Relaxed structures from a DFT study of the aqueous oxidation of the Si-H bond of Si(OSiH3)3-H (a cluster model of silicon's native oxide) by HOCl; 3 further explicit waters, multistep oxidation

They can include metastable forms and fragments. Learned potentials proposed many of the starting structures.

The reactants' complex (1 Cl, 17 H, 7 O and 4 Si atoms, singlet), relaxed in B3LYP-D4 in a continuum of water:
29
pbc="F F F"
Si 2.134 1.567 0.87
O 0.522 1.329 0.649
Si -0.969 0.915 1.126
O -1.704 0.107 -0.096
Si -2.265 -1.405 -0.501
O -0.937 0.01 2.471
Si -0.224 -1.144 3.409
H -1.752 2.127 1.389
O 0.772 -1.724 0.395
Cl 1.026 -3.407 0.414
O 1.498 -1.1 -2.013
O -1.469 1.856 -2.386
O 1.25 1.528 -2.581
H 2.456 1.454 2.313
H 2.904 0.558 0.112
H 2.479 2.926 0.391
H -1.453 -1.953 -1.608
H -2.233 -2.301 0.673
H -3.664 -1.236 -0.962
H 1.25 -1.061 3.302
H -0.695 -2.487 3.01
H -0.63 -0.877 4.81
H 1.501 1.709 -3.499
H 0.907 -1.552 -2.635
H 1.056 -1.45 -0.544
H -1.671 1.285 -1.619
H -1.773 2.739 -2.125
H 0.28 1.717 -2.538
H 1.406 -0.131 -2.226

The products' complex (1 Cl, 17 H, 7 O and 4 Si atoms, singlet), relaxed in B3LYP-D4 in a continuum of water:
29
pbc="F F F"
Si 0.794 3.953 -0.631
O 0.091 2.492 -0.328
Si 0.113 0.877 -0.358
O 0.108 0.361 1.202
Si -0.234 1.015 2.696
O 1.435 0.327 -1.086
Si 2.516 -0.702 -1.778
H -1.146 -0.429 -1.713
O -1.242 0.352 -1.1
Cl -0.839 -2.156 -2.766
O -2.964 -1.008 0.623
O -1.464 -2.99 0.026
O 0.624 -2.423 1.378
H 2.106 3.748 -1.288
H 0.977 4.664 0.655
H -0.1 4.734 -1.516
H 0.811 2.001 3.055
H -0.239 -0.107 3.658
H -1.559 1.676 2.658
H 2.317 -0.727 -3.243
H 3.873 -0.19 -1.473
H 2.364 -2.06 -1.207
H 0.595 -1.443 1.359
H -3.881 -1.074 0.315
H -2.524 -0.366 0.02
H -1.242 -2.794 -0.946
H -0.599 -2.814 0.566
H 1.442 -2.666 0.915
H -2.132 -2.252 0.305

An intermediate (1 Cl, 17 H, 7 O and 4 Si atoms, singlet), relaxed in B3LYP-D4 in a continuum of water:
29
pbc="F F F"
Si 0.508 -2.559 -1.334
O -0.219 -1.223 -0.686
Si 0.425 -0.103 0.586
O 0.501 1.181 -0.463
Si 0.449 1.409 -2.089
O 1.828 -0.967 0.711
Si 3.153 -1.384 1.577
H -0.779 -0.39 1.404
O 0.735 0.97 2.04
Cl 2.152 1.942 2.104
O -1.508 2.586 1.806
O -2.663 -0.747 -0.948
O -3.038 1.599 -0.189
H -0.443 -3.113 -2.331
H 1.777 -2.221 -2.02
H 0.771 -3.595 -0.305
H 0.816 2.823 -2.345
H -0.911 1.163 -2.628
H 1.413 0.526 -2.792
H 2.935 -1.182 3.03
H 3.426 -2.821 1.328
H 4.325 -0.59 1.136
H -1.641 -0.992 -0.858
H -0.697 2.05 1.973
H -1.986 2.591 2.65
H -3.167 -1.344 -0.366
H -2.895 2.207 -0.931
H -2.816 0.251 -0.61
H -2.454 1.932 0.549
